Relaxed structures: Fm-3m Xe(100) on Pm-3m Ca3BiN(100)

5 cells of Xe(100) on 4 of Ca3BiN(100), with [031] along [001]; the film is strained by +0.8% and +0.8% in the plane and −0.7% along its normal. The learned potential PET-MAD placed the film on the substrate, for up to three pairs of terminations. DFT then relaxed up to 6 Å on each side of the interface, with the rest of the substrate held and the rest of the film rigid, and the same atoms of each slab alone.

The interface (Bi20Ca60N20Xe30), relaxed in r2SCAN+rVV10:
130
Lattice="0 9.7538 0 -9.7538 0 0 0 0 56" pbc="T T F"
Ca -2.958 4.874 6.542
Ca -2.958 9.751 6.542
N -2.409 2.435 6.609
Ca -0.311 2.439 6.615
N -2.409 7.312 6.609
Ca -0.311 7.316 6.615
Bi -9.688 -0.001 8.785
Bi -9.688 4.876 8.785
Ca -2.73 2.436 8.906
Ca -2.73 7.313 8.906
Ca -7.141 2.438 9.05
Ca -7.141 7.315 9.05
Bi -4.941 4.874 9.096
Bi -4.941 9.751 9.096
Ca -0.027 2.438 11.295
Ca -0.027 7.315 11.295
Ca -7.326 0.001 11.391
Ca -2.431 0 11.352
N -7.326 2.437 11.352
N -2.426 2.437 11.41
Ca -7.326 4.878 11.391
Ca -2.431 4.877 11.352
N -7.326 7.314 11.352
N -2.426 7.314 11.41
Ca -4.856 2.437 11.461
Ca -4.856 7.314 11.461
Bi -4.877 0 13.809
Bi 0 0 13.809
Ca -7.315 2.438 13.809
Ca -2.438 2.438 13.809
Bi -4.877 4.877 13.809
Bi 0 4.877 13.809
Ca -7.315 7.315 13.809
Ca -2.438 7.315 13.809
Ca -7.315 0 16.247
Ca -2.438 0 16.247
N -7.315 2.438 16.247
Ca -4.877 2.438 16.247
N -2.438 2.438 16.247
Ca 0 2.438 16.247
Ca -7.315 4.877 16.247
Ca -2.438 4.877 16.247
N -7.315 7.315 16.247
Ca -4.877 7.315 16.247
N -2.438 7.315 16.247
Ca 0 7.315 16.247
Bi -4.877 0 18.686
Bi 0 0 18.686
Ca -7.315 2.438 18.686
Ca -2.438 2.438 18.686
Bi -4.877 4.877 18.686
Bi 0 4.877 18.686
Ca -7.315 7.315 18.686
Ca -2.438 7.315 18.686
Ca -7.315 0 21.124
Ca -2.438 0 21.124
N -7.315 2.438 21.124
Ca -4.877 2.438 21.124
N -2.438 2.438 21.124
Ca 0 2.438 21.124
Ca -7.315 4.877 21.124
Ca -2.438 4.877 21.124
N -7.315 7.315 21.124
Ca -4.877 7.315 21.124
N -2.438 7.315 21.124
Ca 0 7.315 21.124
Bi -4.877 0 23.563
Bi 0 0 23.563
Ca -7.315 2.438 23.563
Ca -2.438 2.438 23.563
Bi -4.877 4.877 23.563
Bi 0 4.877 23.563
Ca -7.315 7.315 23.563
Ca -2.438 7.315 23.563
Ca -9.741 2.44 25.921
Ca -9.74 7.317 25.921
Ca -7.324 0.002 26.024
Ca -2.443 0.002 25.978
N -7.312 2.44 25.988
N -2.448 2.44 26.018
Ca -7.324 4.879 26.026
Ca -2.443 4.878 25.978
N -7.311 7.317 25.989
N -2.448 7.317 26.018
Ca -4.908 2.44 26.083
Ca -4.908 7.318 26.084
Bi -0.071 0.002 28.309
Ca -2.269 2.441 28.317
Bi -0.07 4.88 28.309
Ca -2.266 7.317 28.315
Ca -7.609 2.439 28.463
Ca -7.607 7.322 28.467
Bi -4.801 0.008 28.566
Bi -4.801 4.88 28.573
Ca -5.135 2.438 30.7
Ca -5.122 7.327 30.686
Ca -7.76 0.003 30.803
N -7.234 2.451 30.761
Ca -7.749 4.877 30.794
N -7.223 7.333 30.765
Xe -1.318 3.168 33.623
Xe -3.322 7.066 33.813
Xe -9.2 8.984 33.96
Xe -5.173 1.189 34.085
Xe -7.16 5.076 34.244
Xe -2.291 0.217 37.025
Xe -8.208 2.147 37.044
Xe -4.203 4.114 37.046
Xe -0.406 6.075 37.016
Xe -6.195 8.042 37.053
Xe -5.239 1.192 40.08
Xe -1.338 3.143 40.08
Xe -7.19 5.094 40.08
Xe -3.288 7.045 40.08
Xe -9.141 8.995 40.08
Xe -2.313 0.217 43.118
Xe -8.165 2.168 43.118
Xe -4.264 4.119 43.118
Xe -0.362 6.069 43.118
Xe -6.215 8.02 43.118
Xe -5.264 1.18 46.222
Xe -1.363 3.131 46.222
Xe -7.215 5.081 46.222
Xe -3.314 7.032 46.222
Xe -9.166 8.983 46.222
Xe -2.303 0.201 49.4
Xe -8.156 2.152 49.4
Xe -4.254 4.103 49.4
Xe -0.353 6.053 49.4
Xe -6.205 8.004 49.4

The strained slab of Fm-3m Xe(100) alone (Xe30), relaxed in r2SCAN+rVV10:
30
Lattice="0 9.7538 0 -9.7538 0 0 0 0 28.8" pbc="T T F"
Xe -5.227 1.204 6.633
Xe -1.334 3.146 6.641
Xe -7.188 5.084 6.64
Xe -3.298 7.041 6.629
Xe -9.137 8.986 6.606
Xe -2.306 0.224 9.77
Xe -8.166 2.175 9.788
Xe -4.27 4.131 9.786
Xe -0.367 6.073 9.77
Xe -6.215 8.036 9.776
Xe -5.23 1.202 12.874
Xe -1.328 3.153 12.874
Xe -7.181 5.104 12.874
Xe -3.279 7.055 12.874
Xe -9.131 9.005 12.874
Xe -2.304 0.227 15.912
Xe -8.156 2.178 15.912
Xe -4.255 4.129 15.912
Xe -0.353 6.079 15.912
Xe -6.205 8.03 15.912
Xe -5.255 1.19 19.016
Xe -1.354 3.141 19.016
Xe -7.206 5.091 19.016
Xe -3.304 7.042 19.016
Xe -9.157 8.993 19.016
Xe -2.294 0.211 22.194
Xe -8.146 2.162 22.194
Xe -4.245 4.113 22.194
Xe -0.343 6.063 22.194
Xe -6.196 8.014 22.194

The interface (Bi20Ca60N20Xe30), relaxed in r2SCAN+rVV10:
130
Lattice="0 9.7538 0 -9.7538 0 0 0 0 57.6" pbc="T T F"
Ca -2.229 2.439 7.188
Bi -0.25 4.872 7.155
Ca -2.229 7.316 7.188
Bi -0.25 9.749 7.155
Ca -7.418 0 9.286
Ca -9.584 2.435 9.326
Ca -7.418 4.877 9.286
Ca -9.584 7.312 9.326
N -2.609 2.434 9.46
N -2.609 7.311 9.46
Ca -2.311 4.875 9.621
Ca -2.311 9.752 9.621
N -7.249 2.434 9.66
N -7.249 7.311 9.66
Ca -4.941 2.437 9.804
Ca -4.941 7.313 9.804
Ca -7.392 2.436 11.982
Ca -2.379 2.436 11.988
Bi -4.867 4.875 11.995
Bi -0.002 4.875 12.027
Ca -7.392 7.313 11.982
Ca -2.379 7.313 11.988
Bi -4.867 9.752 11.995
Bi -0.002 9.752 12.027
Ca -7.315 0 14.424
Ca -2.438 0 14.424
N -7.315 2.438 14.424
Ca -4.877 2.438 14.424
N -2.438 2.438 14.424
Ca 0 2.438 14.424
Ca -7.315 4.877 14.424
Ca -2.438 4.877 14.424
N -7.315 7.315 14.424
Ca -4.877 7.315 14.424
N -2.438 7.315 14.424
Ca 0 7.315 14.424
Bi -4.877 0 16.862
Bi 0 0 16.862
Ca -7.315 2.438 16.862
Ca -2.438 2.438 16.862
Bi -4.877 4.877 16.862
Bi 0 4.877 16.862
Ca -7.315 7.315 16.862
Ca -2.438 7.315 16.862
Ca -7.315 0 19.301
Ca -2.438 0 19.301
N -7.315 2.438 19.301
Ca -4.877 2.438 19.301
N -2.438 2.438 19.301
Ca 0 2.438 19.301
Ca -7.315 4.877 19.301
Ca -2.438 4.877 19.301
N -7.315 7.315 19.301
Ca -4.877 7.315 19.301
N -2.438 7.315 19.301
Ca 0 7.315 19.301
Bi -4.877 0 21.739
Bi 0 0 21.739
Ca -7.315 2.438 21.739
Ca -2.438 2.438 21.739
Bi -4.877 4.877 21.739
Bi 0 4.877 21.739
Ca -7.315 7.315 21.739
Ca -2.438 7.315 21.739
Ca -7.315 0 24.178
Ca -2.438 0 24.178
N -7.315 2.438 24.178
Ca -4.877 2.438 24.178
N -2.438 2.438 24.178
Ca 0 2.438 24.178
Ca -7.315 4.877 24.178
Ca -2.438 4.877 24.178
N -7.315 7.315 24.178
Ca -4.877 7.315 24.178
N -2.438 7.315 24.178
Ca 0 7.315 24.178
Bi -9.739 0 26.633
Bi -4.883 0 26.603
Ca -7.256 2.437 26.606
Ca -2.512 2.436 26.609
Bi -9.74 4.877 26.634
Bi -4.883 4.877 26.598
Ca -7.258 7.316 26.606
Ca -2.512 7.317 26.609
Ca -0.055 2.437 28.829
Ca -0.056 7.315 28.832
N -2.364 2.437 28.921
N -2.365 7.316 28.922
Ca -7.182 -0.001 28.999
Ca -7.177 4.877 28.991
N -7.475 2.438 29.19
Ca -2.553 4.876 29.24
N -7.478 7.312 29.187
Ca -2.55 0 29.251
Ca -4.692 2.437 29.283
Ca -4.692 7.319 29.282
Bi -5.077 0.001 31.449
Bi -5.062 4.879 31.425
Ca -7.042 2.441 31.463
Ca -7.04 7.305 31.459
Xe -0.845 5.061 33.193
Xe -8.537 1.427 34.609
Xe -2.435 8.766 34.872
Xe -6.883 7.044 34.954
Xe -4.439 2.859 35.12
Xe -5.608 0.039 38.003
Xe -1.607 2.021 38.046
Xe -7.539 3.995 37.964
Xe -3.619 5.939 37.955
Xe -9.509 7.892 38.083
Xe -8.502 1.055 41.068
Xe -4.601 3.006 41.068
Xe -0.699 4.957 41.068
Xe -6.552 6.908 41.068
Xe -2.65 8.858 41.068
Xe -5.576 0.08 44.106
Xe -1.675 2.031 44.106
Xe -7.527 3.982 44.106
Xe -3.626 5.932 44.106
Xe -9.478 7.883 44.106
Xe -8.528 1.043 47.211
Xe -4.626 2.994 47.211
Xe -0.725 4.944 47.211
Xe -6.577 6.895 47.211
Xe -2.676 8.846 47.211
Xe -5.567 0.064 50.388
Xe -1.665 2.015 50.388
Xe -7.518 3.966 50.388
Xe -3.616 5.917 50.388
Xe -9.468 7.867 50.388
